Relaxed surfaces of FeOsAl4 (I41/amd)

Miller indices refer to the conventional cell with roughly a = 4.4 Å, c = 16.4 Å. A slab's termination, or an adsorbate's site, needn't be the most stable one. Unless it was free, the lattice is the bulk crystal's, which may come from another functional.

A (001) slab (16 Al, 4 Fe and 4 Os atoms), relaxed in r2SCAN:
24
Lattice="4.3585 0 0 0 4.3585 0 0 0 29.5789" pbc="T T F"
Al 2.179 0 7.237
Al 0 2.179 7.238
Os 2.179 2.179 8.515
Fe 0 0 8.554
Al 2.179 0 9.856
Al 0 2.179 9.855
Al 0 0 11.381
Al 2.179 2.179 11.394
Os 2.179 0 12.7
Fe 0 2.179 12.698
Al 0 0 14.022
Al 2.179 2.179 14.023
Al 2.179 0 15.557
Al 0 2.179 15.555
Os 0 0 16.879
Fe 2.179 2.179 16.881
Al 2.179 0 18.198
Al 0 2.179 18.185
Al 0 0 19.723
Al 2.179 2.179 19.724
Fe 2.179 0 21.025
Os 0 2.179 21.064
Al 0 0 22.342
Al 2.179 2.179 22.34

A (100) slab (40 Al, 10 Fe and 10 Os atoms), relaxed in r2SCAN:
60
Lattice="4.3585 0 0 0 16.7361 0 0 0 23.097" pbc="T T F"
Al 2.179 1.337 7.132
Al 0 2.847 7.132
Al 0 5.513 7.133
Al 2.179 15.407 7.133
Al 2.179 7.013 7.171
Al 2.179 9.715 7.166
Al 0 11.205 7.166
Al 0 13.907 7.171
Fe 2.179 4.188 7.293
Os 0 8.369 7.262
Os 2.179 12.552 7.262
Fe 0 16.732 7.293
Os 2.179 0.006 9.383
Al 0 1.325 9.373
Al 2.179 2.859 9.373
Os 0 4.178 9.383
Al 2.179 5.491 9.386
Al 0 7.042 9.36
Fe 2.179 8.362 9.395
Al 0 9.677 9.368
Al 2.179 11.243 9.368
Fe 0 12.558 9.395
Al 2.179 13.878 9.36
Al 0 15.429 9.386
Fe 0 0.006 11.549
Al 2.179 1.317 11.549
Al 0 2.867 11.549
Fe 2.179 4.178 11.549
Al 0 5.495 11.549
Al 2.179 7.047 11.549
Os 0 8.363 11.549
Al 2.179 9.685 11.549
Al 0 11.235 11.549
Os 2.179 12.557 11.549
Al 0 13.873 11.549
Al 2.179 15.425 11.549
Os 2.179 0.006 13.714
Al 0 1.325 13.724
Al 2.179 2.859 13.724
Os 0 4.178 13.714
Al 2.179 5.491 13.711
Al 0 7.042 13.737
Fe 2.179 8.362 13.702
Al 0 9.677 13.729
Al 2.179 11.243 13.729
Fe 0 12.558 13.702
Al 2.179 13.878 13.737
Al 0 15.429 13.711
Fe 2.179 4.188 15.805
Os 0 8.369 15.836
Os 2.179 12.552 15.836
Fe 0 16.732 15.805
Al 2.179 7.013 15.926
Al 2.179 9.715 15.931
Al 0 11.205 15.931
Al 0 13.907 15.926
Al 2.179 1.337 15.965
Al 0 2.847 15.965
Al 0 5.513 15.964
Al 2.179 15.407 15.964

A (101) slab (24 Al, 6 Fe and 6 Os atoms), relaxed in r2SCAN with the first 14 atoms held:
36
Lattice="4.3585 0 0 -2.1793 8.6472 0 0 0 26.7004" pbc="T T F"
Al 0 1.672 11.075
Fe 2.179 2.951 11.408
Al 0 4.231 11.741
Al 2.179 5.721 12.129
Os 0 7 12.462
Al 2.179 8.28 12.796
Al 2.179 1.121 13.183
Os 0 2.401 13.517
Al 2.179 3.68 13.85
Al 0 5.17 14.238
Fe 2.179 6.45 14.571
Al 0 7.729 14.904
Al 0 0.573 15.293
Fe 2.179 1.852 15.626
Fe 2.2 4.301 7.436
Al 0.016 5.41 7.558
Al 2.188 6.795 7.948
Os 0.004 8.087 8.334
Al 0.002 0.75 8.535
Al 2.177 2.216 8.878
Os -0.005 3.507 9.273
Al 2.173 4.758 9.724
Al -0.005 6.304 10.044
Fe 2.179 7.563 10.404
Al 2.181 0.194 10.687
Al 0 3.124 15.966
Al 2.179 4.597 16.348
Os 0 5.871 16.662
Al 2.179 7.155 16.931
Al 2.179 0.014 17.462
Os 0 1.27 17.714
Al 2.179 2.556 18.153
Al 0 3.943 18.518
Fe 2.179 5.35 18.684
Al 0 6.4 19.204
Al 2.179 8.043 19.366

A (116) slab (40 Al, 10 Fe and 10 Os atoms), relaxed in r2SCAN:
60
Lattice="6.1639 0 0 0 12.4703 0 0 0 22.7606" pbc="T T F"
Al 4.726 1.995 7.029
Al 2.979 8.23 7.029
Al 1.441 2.001 7.087
Al 0.1 8.236 7.087
Al 3.149 4.328 7.307
Al 6.111 4.361 7.263
Al 1.594 10.596 7.263
Al 4.556 10.563 7.307
Os 3.091 0.147 7.398
Os 4.614 6.382 7.398
Fe 6.157 0.092 7.48
Fe 1.548 6.327 7.48
Al 3.104 1.943 9.289
Al 6.156 1.899 9.341
Os 1.533 3.951 9.258
Fe 4.633 3.967 9.319
Al 3.104 5.976 9.342
Al 6.143 5.987 9.328
Al 1.549 8.134 9.341
Al 4.601 8.179 9.289
Os 0.008 10.186 9.258
Fe 3.072 10.202 9.319
Al 1.562 12.222 9.328
Al 4.601 12.211 9.342
Al 0.019 3.67 11.281
Al 3.065 3.688 11.267
Al 1.522 9.905 11.281
Al 4.64 9.923 11.267
Fe 1.544 1.665 11.38
Os 4.615 1.665 11.38
Os 3.09 7.9 11.38
Fe 6.161 7.9 11.38
Al 1.522 5.895 11.48
Al 4.64 5.877 11.494
Al 0.019 12.13 11.48
Al 3.065 12.112 11.494
Al 6.156 1.431 13.42
Al 1.562 3.578 13.432
Al 4.601 3.59 13.419
Fe 3.072 5.599 13.441
Al 1.549 7.667 13.42
Al 3.104 9.825 13.419
Al 6.143 9.813 13.432
Fe 4.633 11.834 13.441
Al 3.104 1.387 13.471
Os 0.008 5.615 13.503
Al 4.601 7.622 13.471
Os 1.533 11.85 13.503
Fe 6.157 3.238 15.281
Fe 1.548 9.473 15.281
Os 3.091 3.183 15.362
Os 4.614 9.419 15.362
Al 1.594 5.205 15.498
Al 4.556 5.238 15.454
Al 6.111 11.44 15.498
Al 3.149 11.473 15.454
Al 1.441 1.329 15.674
Al 4.726 1.335 15.732
Al 0.1 7.565 15.674
Al 2.979 7.571 15.732
